Relaxed structures from a DFT study of interstitial H in amorphous In-Ga-Zn oxide (In:Ga:Zn = 4:1:1)

They can include metastable forms and reference structures, such as a clean host or a free molecule. Learned potentials proposed many of the starting structures, and made any amorphous part.

A periodic cell (Ga12HIn48O102Zn12, charge +1), relaxed in r2SCAN:
175
Lattice="13.1555 0 0 0 13.1555 0 0 0 13.1555" pbc="T T T"
O 1.133 0.588 0.178
In 3.572 7.301 0.165
O 4.785 3.476 0.445
In 8.763 3.737 0.463
O 9.594 11.152 0.578
O 2.311 5.651 0.694
In 7.135 7.12 0.674
Ga 11.423 1.529 0.787
O 2.416 11.451 0.822
In 5.942 1.675 0.917
O 9.602 1.757 1.019
In 3.013 0.345 1.14
In 10.55 6.634 1.082
O 12.105 5.218 1.241
O 11.615 12.912 1.209
H 5.933 4.774 1.334
O 0.748 8.255 1.254
In 0.357 11.965 1.268
O 5.331 10.902 1.492
O 7.407 0.153 1.589
O 9.053 8.02 1.552
In 3.203 4.094 1.732
O 7.358 2.999 1.865
O 6.319 5.481 1.898
In 3.522 9.947 1.909
In 0.651 6.26 2.015
O 9.633 4.704 2.132
O 3.679 7.884 2.182
O 2.698 2.165 2.283
O 12.027 2.479 2.287
O 4.774 0.484 2.458
O 12.271 10.691 2.529
In 10.371 11.493 2.488
Ga 11.413 4.189 2.614
O 6.556 8.038 2.585
O 1.185 0 2.946
In 8.58 1.459 2.895
O 1.13 4.327 2.949
O 11.841 7.271 2.924
In 6.296 12.047 2.906
In 0.772 2.175 3.214
In 13.127 8.944 3.18
In 7.747 4.747 3.283
O 8.41 10.915 3.296
In 5.039 6.862 3.351
In 8.342 8.738 3.382
O 1.971 10.104 3.407
O 3.921 5.003 3.556
O 10.079 0.012 3.846
O 1.525 7.015 3.905
In 3.826 1.598 4.012
O 7.281 0.366 4.271
O 8.722 6.416 4.336
O 8.409 3.064 4.435
O 11.239 4.665 4.419
O 5.403 2.797 4.513
O 5.375 10.996 4.489
O 10.099 8.914 4.637
In 1.613 11.901 4.607
In 2.121 5.09 4.696
O 6.266 5.612 4.728
In 10.803 6.893 4.661
Zn 8.569 12.177 4.834
O 12.798 1.993 4.986
In 2.435 8.687 4.955
O 2.261 2.751 5.08
O 3.149 0.086 5.207
In 11.678 0.306 5.153
O 4.546 8.109 5.163
Ga 5.069 4.356 5.433
O 7.418 8.632 5.408
O 0.141 8.812 5.419
O 12.852 11.804 5.423
Zn 9.494 4.192 5.533
Ga 5.773 9.508 5.543
In 6.95 1.954 5.68
Ga 7.368 6.703 5.825
In 12.43 3.788 6.045
O 2.72 10.604 6
O 0.755 5.186 6.23
In 4.508 12.065 6.235
O 3.732 5.265 6.355
In 9.231 9.397 6.448
Zn 12.671 10.241 6.611
O 8.733 11.468 6.57
Ga 1.842 1.966 6.709
O 11.387 6.691 6.679
O 8.326 5.378 6.75
In 0.356 7.153 6.789
O 2.455 7.728 6.815
O 5.76 0.548 6.916
O 8.473 1.319 6.919
O 5.925 3.586 6.993
O 10.62 3.76 7.04
Ga 4.216 7.071 6.992
O 5.678 10.494 7.09
O 11.153 0.459 7.169
O 6.093 7.098 7.218
O 1.431 0.344 7.519
O 0.304 2.738 7.606
O 10.947 9.997 7.608
Zn 10.476 11.861 7.747
Zn 9.974 2.11 7.826
Ga 2.44 10.531 7.835
In 7.578 12.836 7.819
O 3.216 2.542 7.871
In 10.02 5.815 8.014
O 8.921 8.043 8.014
Zn 12.826 0.41 8.196
O 0.678 10.418 8.177
O 3.603 11.992 8.253
In 5.177 1.948 8.437
In 7.188 4.485 8.448
In 3.275 4.555 8.467
O 3.926 6.53 8.827
O 0.576 7.063 8.84
Zn 7.086 7.864 8.806
O 3.431 9.385 8.913
O 6.97 2.512 9.236
In 5.1 10.661 9.188
O 9.109 12.153 9.229
Ga 0.404 3.309 9.349
O 9.071 4.495 9.285
In 2.469 0.301 9.386
In 10.341 8.866 9.444
O 6.507 12.282 9.482
O 11.945 12.365 9.496
O 10.065 1.746 9.722
In 2.298 7.844 9.708
O 6.803 9.546 9.708
O 1.678 4.549 9.759
O 6.959 6.134 9.852
O 10.345 6.756 9.935
O 12.125 4.259 9.996
Ga 10.407 0.005 10.138
O 4.243 1.144 10.155
O 0.822 1.665 10.182
O 4.569 4.055 10.195
In 12.342 6.424 10.222
In 0.064 10.726 10.193
Ga 7.887 10.982 10.306
O 12.158 8.931 10.392
O 1.675 12.027 10.621
Zn 8.117 2.26 10.693
In 5.073 6.045 10.731
Zn 8.843 5.528 10.949
O 9.409 10.027 10.876
Zn 10.952 3.07 10.954
O 1.517 9.219 11.185
O 4.641 11.291 11.244
Zn 5.655 13.094 11.244
O 3.065 6.662 11.332
In 4.053 2.659 11.715
O 9.217 3.501 11.688
In 1.669 5.125 11.833
In 2.717 10.784 11.918
O 10.217 13.126 11.915
O 0.17 6.508 11.981
O 7.264 11.645 11.958
O 7.078 1.314 12.117
Ga 0.723 1.797 12.058
O 2.054 3.129 12.338
O 12.113 2.262 12.392
In 13.015 8.63 12.513
O 12.858 10.837 12.565
O 5.423 6.543 12.706
O 7.28 8.821 12.664
In 5.829 10.25 12.723
Zn 11.206 11.702 12.694
O 4.422 0.821 12.802
O 8.686 5.862 12.902
O 11.017 8.096 12.851
In 9.292 9.265 12.861
O 3.879 9.314 12.967
In 8.458 13.021 12.994

A periodic cell (Ga12HIn48O102Zn12, charge +1), relaxed in HSE06:
175
Lattice="13.1555 0 0 0 13.1555 0 0 0 13.1555" pbc="T T T"
O 1.162 0.614 0.227
In 3.595 7.33 0.19
O 4.79 3.45 0.459
In 8.789 3.733 0.472
O 9.622 11.13 0.562
O 2.339 5.684 0.7
In 7.146 7.106 0.686
Ga 11.443 1.532 0.827
In 5.976 1.668 0.888
O 2.439 11.494 0.865
O 9.632 1.775 1.048
In 3.055 0.372 1.116
In 10.565 6.66 1.098
O 0.7 8.235 1.217
O 11.619 12.91 1.217
H 5.945 4.748 1.344
O 12.1 5.241 1.256
In 0.37 11.992 1.316
O 5.348 10.9 1.508
O 7.438 0.135 1.576
O 9.055 8.012 1.56
In 3.185 4.072 1.705
O 7.375 2.982 1.847
O 6.343 5.456 1.891
In 3.539 9.972 1.925
In 0.66 6.258 1.995
O 9.632 4.706 2.127
O 3.717 7.923 2.188
O 2.695 2.142 2.297
O 12.059 2.503 2.295
O 4.806 0.514 2.427
In 10.383 11.477 2.468
Ga 11.405 4.196 2.615
O 6.583 7.981 2.607
O 12.293 10.723 2.625
In 8.583 1.45 2.882
O 1.166 4.331 2.915
O 11.828 7.286 2.934
In 6.29 12.072 2.901
O 1.059 0.016 3.029
In 13.142 8.925 3.14
In 0.785 2.195 3.257
In 7.745 4.725 3.28
O 8.45 10.892 3.275
In 5.037 6.846 3.35
In 8.339 8.739 3.379
O 1.977 10.113 3.405
O 3.91 5.016 3.497
O 1.527 7.055 3.849
O 10.091 13.144 3.831
In 3.84 1.6 4.003
O 7.304 0.362 4.26
O 8.403 3.049 4.432
O 11.223 4.668 4.41
O 8.722 6.343 4.367
O 5.444 11.003 4.505
O 5.393 2.782 4.561
In 2.146 5.121 4.646
In 10.789 6.869 4.649
In 1.614 11.902 4.606
O 6.249 5.585 4.726
O 10.06 8.865 4.661
Zn 8.575 12.143 4.81
In 2.438 8.694 4.939
O 12.76 2.042 4.995
O 3.223 0.007 5.093
In 11.685 0.338 5.093
O 2.269 2.728 5.063
O 4.536 8.114 5.136
O 7.407 8.603 5.407
O 0.143 8.816 5.412
Zn 9.473 4.21 5.537
Ga 5.092 4.334 5.496
Ga 5.769 9.491 5.545
O 12.927 11.925 5.612
In 6.97 1.933 5.681
Ga 7.342 6.679 5.817
O 2.691 10.606 6.002
In 12.407 3.827 6.052
O 0.711 5.248 6.079
In 4.514 12.054 6.231
O 3.73 5.251 6.35
In 9.201 9.345 6.46
Zn 12.63 10.192 6.579
O 8.66 11.411 6.551
Ga 1.849 2.074 6.744
O 11.382 6.661 6.657
O 8.305 5.388 6.779
In 0.351 7.147 6.755
O 2.443 7.706 6.764
O 5.756 0.541 6.918
O 8.437 1.294 6.98
O 5.986 3.569 7.002
O 10.6 3.725 7.03
Ga 4.191 7.052 6.978
O 11.155 0.353 7.107
O 5.618 10.463 7.095
O 6.061 7.103 7.197
O 1.494 0.455 7.54
O 0.429 2.959 7.582
O 10.929 9.971 7.577
Zn 10.364 11.82 7.7
Zn 10.049 2.019 7.785
Ga 2.399 10.617 7.827
In 7.545 12.79 7.813
Zn 12.942 12.84 7.813
O 3.268 2.633 7.864
In 9.996 5.856 8.006
O 8.922 8.037 8.051
O 0.616 10.776 8.139
O 3.598 12.027 8.25
In 5.185 1.953 8.417
In 7.196 4.5 8.476
In 3.227 4.593 8.535
O 3.879 6.558 8.825
O 0.531 7.183 8.812
Zn 7.062 7.859 8.798
O 3.318 9.439 8.906
In 5.042 10.657 9.19
O 9.079 12.106 9.22
O 6.867 2.616 9.348
O 9.069 4.569 9.308
In 2.459 0.339 9.413
Ga 0.431 3.25 9.37
In 10.405 8.85 9.451
O 6.484 12.251 9.472
O 11.935 12.335 9.484
O 10.002 1.704 9.709
In 2.269 7.87 9.734
O 6.716 9.525 9.709
O 1.578 4.649 9.775
O 6.9 6.14 9.84
O 10.498 6.761 9.875
O 12.105 4.13 9.983
O 4.246 1.176 10.141
In 12.438 6.212 10.136
Ga 10.406 13.124 10.097
O 0.982 1.733 10.281
O 4.443 4.13 10.288
In 0.076 10.815 10.259
Ga 7.848 10.926 10.292
O 12.154 9.098 10.441
Zn 8.123 2.229 10.689
O 1.704 12.059 10.66
In 5.059 6.078 10.755
O 9.331 9.924 10.841
Zn 10.937 2.97 10.975
Zn 8.872 5.502 10.983
O 1.519 9.253 11.198
Zn 5.646 13.087 11.221
O 3.077 6.729 11.348
O 4.627 11.279 11.255
In 4.051 2.665 11.727
O 9.218 3.48 11.702
In 1.728 5.165 11.855
O 0.187 6.509 11.906
O 7.261 11.607 11.946
O 10.201 13.084 11.877
In 2.709 10.8 11.957
O 7.099 1.266 12.117
Ga 0.762 1.846 12.129
O 12.13 2.231 12.417
O 2.082 3.187 12.422
In 12.989 8.623 12.461
O 12.9 10.859 12.643
O 5.424 6.567 12.722
O 7.267 8.829 12.721
In 5.82 10.251 12.733
Zn 11.24 11.726 12.702
O 4.439 0.831 12.78
In 9.279 9.256 12.848
O 8.693 5.859 12.904
O 11.005 8.109 12.862
O 3.869 9.342 12.996
In 8.46 12.967 12.972

A periodic cell (Ga12In48O102Zn12), relaxed in r2SCAN:
174
Lattice="13.1555 0 0 0 13.1555 0 0 0 13.1555" pbc="T T T"
O 5.032 3.351 0.131
O 1.137 0.62 0.184
In 3.382 7.373 0.269
In 8.815 3.7 0.488
O 9.676 11.027 0.55
In 7.024 6.996 0.745
Ga 11.467 1.478 0.788
In 6.042 1.573 0.781
O 2.477 5.481 0.818
O 2.512 11.536 0.855
O 9.645 1.704 0.985
In 3.024 0.49 1.135
In 10.57 6.564 1.088
O 0.895 8.114 1.131
O 12.149 5.167 1.159
O 11.657 12.853 1.2
In 0.436 11.965 1.279
O 5.439 10.917 1.433
O 9.037 7.912 1.542
O 7.488 0.101 1.551
In 4.099 4.319 1.674
O 7.38 2.94 1.845
In 3.639 10.031 1.944
O 6.11 5.465 2.043
In 0.708 6.145 1.978
O 9.705 4.673 2.136
O 2.864 2.472 2.209
O 12.087 2.423 2.262
O 3.694 7.965 2.295
O 4.826 0.521 2.401
O 12.367 10.652 2.54
In 10.445 11.428 2.462
O 6.551 8.152 2.586
Ga 11.607 4.183 2.65
O 1.342 0.107 2.89
In 8.62 1.448 2.865
O 11.885 7.233 2.872
In 6.348 12.051 2.877
In 0.884 2.264 3.149
In 0.073 8.864 3.1
In 7.687 4.734 3.231
O 0.596 4.385 3.264
O 8.474 10.891 3.26
In 5.11 6.916 3.405
In 8.376 8.708 3.361
O 2.007 10.132 3.362
O 3.893 5.051 3.667
O 10.126 13.149 3.798
In 3.864 1.665 3.928
O 1.518 7.02 3.858
O 7.326 0.344 4.255
O 8.704 6.414 4.308
O 8.401 3.059 4.414
O 11.177 4.648 4.436
O 5.377 10.991 4.43
O 5.439 2.838 4.485
In 10.804 6.86 4.598
O 10.128 8.888 4.607
In 1.669 11.937 4.552
In 2.066 5.089 4.702
O 6.266 5.628 4.793
Zn 8.639 12.151 4.784
In 2.498 8.682 4.886
O 12.895 1.997 4.955
O 2.316 2.798 5.043
O 3.201 0.136 5.136
In 11.731 0.344 5.074
O 4.606 8.149 5.226
Ga 5.044 4.379 5.436
O 7.452 8.627 5.43
O 0.198 8.834 5.367
O 12.912 11.844 5.359
Zn 9.479 4.194 5.512
Ga 5.836 9.554 5.535
In 6.971 1.952 5.655
Ga 7.386 6.701 5.842
O 2.784 10.619 5.928
In 12.434 3.803 5.993
In 4.524 12.096 6.18
O 0.781 5.181 6.324
O 3.727 5.273 6.406
In 9.292 9.339 6.445
Zn 12.723 10.267 6.536
O 8.797 11.424 6.512
Ga 1.849 1.972 6.639
O 11.406 6.687 6.61
O 2.464 7.727 6.744
O 8.354 5.377 6.751
In 0.361 7.19 6.755
O 5.76 0.557 6.888
O 8.411 1.288 6.988
O 5.946 3.577 6.968
O 10.62 3.73 7.029
Ga 4.226 7.085 7.026
O 5.813 10.617 7.05
O 11.148 0.449 7.083
O 6.116 7.042 7.273
O 1.464 0.33 7.425
O 0.286 2.68 7.55
O 11.02 9.966 7.56
Zn 10.519 11.833 7.687
In 7.553 12.7 7.743
Zn 9.979 2.066 7.785
Ga 2.478 10.499 7.75
O 3.17 2.565 7.872
In 10.06 5.81 7.997
O 8.955 8.017 8.037
Zn 12.842 0.438 8.087
O 0.723 10.478 8.118
O 3.624 11.965 8.197
In 5.18 1.994 8.366
In 7.153 4.556 8.44
In 3.16 4.601 8.463
O 0.543 7.241 8.818
Zn 7.119 7.818 8.848
O 3.489 9.339 8.782
O 3.877 6.556 8.857
In 5.107 10.648 9.152
O 9.134 12.028 9.175
In 2.497 0.285 9.292
Ga 0.4 3.211 9.302
O 9.032 4.587 9.309
O 6.829 2.68 9.362
In 10.482 8.812 9.418
O 11.974 12.409 9.408
O 6.547 12.233 9.472
O 9.958 1.663 9.698
O 1.483 4.646 9.711
In 2.314 7.879 9.715
O 6.759 9.494 9.696
O 10.643 6.745 9.796
O 12.041 4.047 9.895
O 6.879 6.119 9.934
O 4.287 1.085 10.056
O 0.837 1.59 10.111
In 12.55 6.093 10.096
In 0.147 10.82 10.144
Ga 10.393 13.084 10.087
O 4.373 4.107 10.201
Ga 7.916 10.875 10.27
O 12.153 9.193 10.505
O 1.73 12.089 10.638
Zn 8.087 2.176 10.656
In 4.999 6.031 10.827
O 9.363 9.836 10.833
Zn 10.889 2.949 10.959
Zn 8.695 5.408 11.008
O 1.584 9.266 11.148
O 4.662 11.223 11.216
Zn 5.677 13.009 11.201
O 3 6.694 11.386
In 4.055 2.556 11.601
O 9.172 3.425 11.687
In 1.76 5.063 11.913
O 0.217 6.429 11.92
O 7.326 11.494 11.943
O 10.277 12.971 11.866
O 7.138 1.123 12.043
Ga 0.717 1.737 11.989
In 2.731 10.836 11.974
O 2.059 3.046 12.169
O 12.105 2.171 12.343
In 13.034 8.582 12.421
O 4.427 0.735 12.732
O 7.251 8.661 12.664
In 5.853 10.143 12.681
O 13.006 10.816 12.654
Zn 11.299 11.584 12.682
O 5.247 6.534 12.821
In 9.266 9.135 12.835
O 8.602 5.789 12.911
O 11.052 8.048 12.878
O 3.865 9.335 13.016
In 8.528 12.867 12.964

A periodic cell (Ga12HIn48O102Zn12, charge -1), relaxed in r2SCAN:
175
Lattice="13.1555 0 0 0 13.1555 0 0 0 13.1555" pbc="T T T"
O 1.148 0.612 0.165
O 4.93 3.394 0.23
In 3.489 7.345 0.18
In 8.863 3.706 0.444
In 7.117 6.891 0.475
O 9.635 11.101 0.587
O 2.382 5.547 0.704
Ga 11.464 1.492 0.77
In 6.011 1.639 0.818
O 2.486 11.504 0.84
O 9.634 1.703 0.952
O 12.121 5.21 1.133
In 10.524 6.608 1.129
In 3.012 0.442 1.186
O 0.824 8.191 1.169
O 11.653 12.871 1.188
In 0.415 11.955 1.251
O 5.383 10.979 1.421
O 7.444 0.15 1.545
In 3.721 4.221 1.632
O 8.859 7.906 1.582
O 7.375 3.029 1.787
In 0.672 6.202 1.923
In 3.621 10.001 1.947
O 9.716 4.713 2.094
O 6.406 5.872 2.114
O 12.06 2.45 2.242
O 3.807 7.93 2.169
O 2.766 2.407 2.252
O 4.807 0.604 2.467
O 12.343 10.651 2.507
In 10.434 11.456 2.493
Ga 11.624 4.223 2.642
In 8.628 1.477 2.83
O 1.316 0.072 2.875
O 11.843 7.223 2.886
In 6.333 12.074 2.88
In 0.022 8.872 3.139
In 0.825 2.24 3.171
O 0.606 4.397 3.182
In 7.769 4.797 3.226
O 8.481 10.915 3.292
In 5.111 6.936 3.437
O 6.294 8.709 3.448
O 2.012 10.119 3.38
O 3.862 5.08 3.498
In 8.365 8.714 3.459
O 10.144 0.026 3.795
O 1.529 7.071 3.812
In 3.865 1.732 4.013
O 7.334 0.354 4.21
O 8.468 3.057 4.287
O 8.658 6.502 4.274
O 11.136 4.638 4.434
O 5.238 11.117 4.396
In 10.768 6.804 4.613
O 10.182 8.862 4.603
In 1.654 11.939 4.551
In 2.045 5.123 4.652
O 5.387 2.838 4.82
O 6.237 5.597 4.849
Zn 8.675 12.212 4.83
O 12.865 1.958 4.952
In 2.425 8.708 4.969
In 11.719 0.298 5.13
O 2.264 2.823 5.053
O 3.11 0.21 5.206
Ga 5.892 9.528 5.214
O 4.498 8.172 5.327
O 12.885 11.778 5.321
O 0.157 8.822 5.383
Zn 9.366 4.109 5.617
In 7.111 1.877 5.679
Ga 5.044 4.428 5.662
O 7.535 8.635 5.684
Ga 7.33 6.756 5.869
In 12.38 3.754 5.998
O 2.732 10.656 5.956
O 0.653 5.215 6.197
In 4.494 12.116 6.162
O 3.571 5.402 6.254
In 9.41 9.241 6.489
O 8.904 11.284 6.458
Ga 1.828 1.887 6.617
Zn 12.732 10.265 6.581
H 7.61 3.274 6.728
O 8.384 5.503 6.744
O 11.339 6.734 6.655
O 8.563 0.827 6.785
In 0.304 7.171 6.791
O 5.765 0.575 6.874
O 2.358 7.804 6.867
O 5.92 10.714 6.939
O 10.572 3.591 7.011
Ga 4.164 7.15 7.022
O 11.217 0.377 7.141
O 6.055 7.02 7.298
O 1.395 0.261 7.436
O 0.296 2.682 7.527
O 5.331 3.974 7.501
In 7.451 12.413 7.609
Zn 9.88 1.905 7.709
O 11.069 9.928 7.651
Zn 10.486 11.792 7.662
Ga 2.466 10.529 7.784
O 3.105 2.383 7.934
In 10.021 5.89 8.034
Zn 12.839 0.419 8.226
O 9.004 7.999 8.152
O 0.72 10.431 8.166
O 3.639 11.982 8.194
In 5.192 1.931 8.389
In 3.351 4.498 8.406
In 7.187 4.503 8.401
O 3.851 6.539 8.829
Zn 7.102 7.808 8.808
O 3.504 9.352 8.787
O 0.46 7.184 8.856
In 5.129 10.647 9.104
O 6.94 2.559 9.228
O 9.085 4.519 9.239
O 9.121 11.947 9.157
In 2.505 0.329 9.27
Ga 0.465 3.25 9.258
In 10.432 8.822 9.527
O 6.548 12.224 9.459
O 11.964 12.374 9.509
O 1.625 4.612 9.628
O 9.959 1.625 9.652
In 2.272 7.874 9.65
O 6.776 9.492 9.678
O 12.124 4.078 9.935
O 6.951 6.101 9.909
O 10.487 6.705 9.993
O 4.303 1.081 10.111
O 0.821 1.607 10.097
Ga 10.339 13.039 10.068
In 12.441 6.149 10.186
In 0.126 10.794 10.182
O 4.392 4.083 10.298
Ga 7.903 10.888 10.285
O 12.161 9.101 10.524
Zn 8.098 2.175 10.637
O 1.736 12.091 10.597
In 5.018 6.039 10.697
Zn 10.913 2.915 10.873
Zn 8.872 5.455 10.906
O 9.348 9.879 10.931
O 1.57 9.268 11.133
O 4.654 11.249 11.184
Zn 5.673 13.034 11.186
O 3.028 6.732 11.329
O 9.211 3.417 11.643
In 4.031 2.55 11.656
In 1.783 5.085 11.773
O 0.235 6.457 11.939
In 2.73 10.841 11.936
O 7.301 11.542 11.947
O 10.218 12.996 11.853
O 7.095 1.189 12.047
Ga 0.712 1.743 11.98
O 2.033 3.072 12.194
O 12.095 2.163 12.32
In 13.019 8.604 12.46
O 12.954 10.844 12.602
O 5.305 6.47 12.699
O 7.205 8.733 12.723
In 5.81 10.219 12.677
Zn 11.251 11.629 12.683
O 4.415 0.75 12.794
O 8.749 5.809 12.82
In 9.222 9.214 12.931
O 11.018 8.152 13.005
O 3.864 9.344 12.984
In 8.489 12.934 12.964

A periodic cell (Ga12HIn48O102Zn12, charge -1), relaxed in HSE06:
175
Lattice="13.1555 0 0 0 13.1555 0 0 0 13.1555" pbc="T T T"
O 1.174 0.621 0.176
In 3.578 7.329 0.166
O 4.902 3.397 0.254
In 8.89 3.706 0.434
In 7.157 6.888 0.471
O 9.648 11.1 0.583
O 2.389 5.601 0.691
Ga 11.474 1.499 0.786
In 6.017 1.663 0.799
O 2.482 11.502 0.837
O 9.652 1.717 0.977
O 12.143 5.249 1.146
In 10.549 6.63 1.143
In 3.02 0.437 1.188
O 0.764 8.208 1.18
O 11.664 12.878 1.192
In 0.42 11.969 1.255
O 7.437 0.15 1.539
O 5.35 10.974 1.454
In 3.614 4.179 1.606
O 8.888 7.9 1.588
O 7.393 3.03 1.751
In 0.693 6.227 1.925
In 3.589 9.977 1.924
O 9.735 4.717 2.069
O 6.461 5.893 2.112
O 3.841 7.925 2.14
O 12.095 2.472 2.232
O 2.755 2.372 2.274
O 4.815 0.634 2.45
O 12.362 10.673 2.549
In 10.45 11.452 2.483
Ga 11.639 4.235 2.626
In 8.615 1.478 2.818
O 1.293 0.067 2.877
O 11.829 7.239 2.91
In 6.268 12.13 2.875
O 0.675 4.402 3.135
In 0.017 8.868 3.137
In 0.829 2.24 3.201
In 7.796 4.793 3.204
O 8.554 10.874 3.285
O 3.845 5.085 3.436
In 5.118 6.907 3.409
O 6.317 8.663 3.449
O 2.035 10.114 3.39
In 8.377 8.698 3.452
O 10.146 0.016 3.791
O 1.539 7.108 3.79
In 3.87 1.729 4.026
O 7.338 0.355 4.192
O 8.446 3.052 4.264
O 8.656 6.463 4.29
O 11.149 4.638 4.406
O 5.332 11.118 4.441
In 1.669 11.936 4.529
In 2.069 5.144 4.614
In 10.759 6.771 4.618
O 10.158 8.809 4.637
O 6.215 5.576 4.838
Zn 8.66 12.181 4.799
O 5.373 2.81 4.875
O 12.832 1.981 4.951
O 2.262 2.788 5.046
In 2.423 8.722 4.983
O 3.193 0.115 5.094
In 11.718 0.313 5.098
Ga 5.895 9.489 5.186
O 4.484 8.165 5.295
O 0.155 8.818 5.395
O 12.933 11.838 5.374
Zn 9.327 4.068 5.645
In 7.121 1.841 5.686
Ga 5.071 4.408 5.709
O 7.513 8.604 5.689
Ga 7.307 6.726 5.853
In 12.362 3.781 5.989
O 2.701 10.661 5.985
O 0.62 5.263 6.07
O 3.573 5.371 6.247
In 4.495 12.095 6.178
O 8.788 11.228 6.436
In 9.367 9.214 6.485
Zn 12.676 10.241 6.54
Ga 1.805 2.008 6.675
H 7.611 3.238 6.722
O 11.34 6.685 6.654
O 8.554 0.756 6.793
O 8.362 5.49 6.758
In 0.31 7.154 6.774
O 2.36 7.781 6.842
O 5.757 0.577 6.894
O 10.569 3.465 6.943
Ga 4.152 7.12 6.986
O 5.875 10.708 6.998
O 11.241 0.234 7.111
O 6.03 7.024 7.272
O 1.453 0.365 7.45
O 0.384 2.891 7.511
O 5.359 4.006 7.54
O 11.028 9.924 7.622
Zn 10.322 11.758 7.606
In 7.386 12.384 7.614
Zn 9.935 1.801 7.693
Ga 2.402 10.646 7.809
O 3.143 2.452 7.94
In 9.973 5.982 8.038
Zn 12.93 12.887 7.98
O 0.623 10.785 8.134
O 8.99 8.015 8.167
O 3.628 12.035 8.21
In 5.197 1.95 8.392
In 3.353 4.524 8.444
In 7.216 4.489 8.428
O 3.845 6.566 8.822
O 0.462 7.231 8.835
Zn 7.066 7.814 8.789
O 3.362 9.446 8.837
In 5.076 10.652 9.119
O 9.121 4.56 9.225
O 9.098 11.921 9.17
In 2.493 0.379 9.313
O 6.927 2.577 9.258
Ga 0.487 3.236 9.284
In 10.445 8.843 9.53
O 6.531 12.202 9.476
O 9.946 1.593 9.647
O 11.974 12.346 9.595
O 1.611 4.655 9.656
In 2.269 7.875 9.675
O 6.707 9.479 9.688
O 6.945 6.101 9.884
O 12.145 4.054 9.962
O 10.548 6.736 9.96
O 4.303 1.122 10.119
In 12.478 6.113 10.132
Ga 10.343 13.012 10.058
O 0.977 1.694 10.194
O 4.365 4.111 10.329
In 0.129 10.818 10.275
Ga 7.862 10.859 10.288
O 12.158 9.14 10.527
Zn 8.112 2.143 10.638
O 1.769 12.079 10.596
In 5.036 6.043 10.681
Zn 10.922 2.878 10.867
Zn 8.907 5.443 10.911
O 9.293 9.822 10.916
O 1.556 9.271 11.158
O 4.656 11.247 11.21
Zn 5.652 13.045 11.183
O 3.064 6.753 11.328
O 9.22 3.409 11.639
In 4.016 2.573 11.672
In 1.796 5.128 11.776
O 10.18 12.995 11.844
O 0.242 6.482 11.884
In 2.74 10.832 11.939
Ga 0.749 1.809 12.043
O 7.299 11.517 11.959
O 7.096 1.171 12.053
O 12.112 2.159 12.338
O 2.059 3.146 12.303
In 13.002 8.596 12.456
O 12.945 10.855 12.62
O 5.366 6.479 12.663
In 5.809 10.231 12.713
Zn 11.252 11.671 12.689
O 4.41 0.775 12.799
O 8.766 5.805 12.812
O 7.207 8.76 12.797
In 9.223 9.223 12.933
O 11.008 8.16 13.002
O 3.87 9.34 12.981
In 8.47 12.909 12.963
